Relaxed crystal structures

Hf3Sn (I4/mmm), relaxed in r2SCAN:
{"group": "I4/mmm", "cell": {"a": 4.302, "c": 9.406}, "sites": [["Hf", "2a", 0, 0, 0], ["Hf", "4d", 0, 0.5, 0.25], ["Sn", "2b", 0, 0, 0.5]]}

HfAu (P4/mmm), relaxed in r2SCAN:
{"group": "P4/mmm", "cell": {"a": 3.308, "c": 3.546}, "sites": [["Hf", "1a", 0, 0, 0], ["Au", "1d", 0.5, 0.5, 0.5]]}

HfAu (Pm-3m), relaxed in PBEsol:
{"group": "Pm-3m", "cell": {"a": 3.359}, "sites": [["Hf", "1a", 0, 0, 0], ["Au", "1b", 0.5, 0.5, 0.5]]}

HfAu (P4/nmm), relaxed in PBEsol:
{"group": "P4/nmm", "origin": 2, "cell": {"a": 3.465, "c": 6.276}, "sites": [["Hf", "2c", 0.25, 0.25, 0.1479], ["Au", "2c", 0.25, 0.25, 0.627]]}

HfIn (R-3m), relaxed in r2SCAN:
{"group": "R-3m", "cell": {"a": 3.179, "c": 15.228}, "sites": [["Hf", "3a", 0, 0, 0], ["In", "3b", 0, 0, 0.5]]}

Hf3Sn (Cmcm), relaxed in r2SCAN:
{"group": "Cmcm", "cell": {"a": 6.321, "b": 10.697, "c": 5.08}, "sites": [["Hf", "4c", 0, 0.8403, 0.25], ["Hf", "8g", 0.2529, 0.0871, 0.25], ["Sn", "4c", 0, 0.3336, 0.25]]}
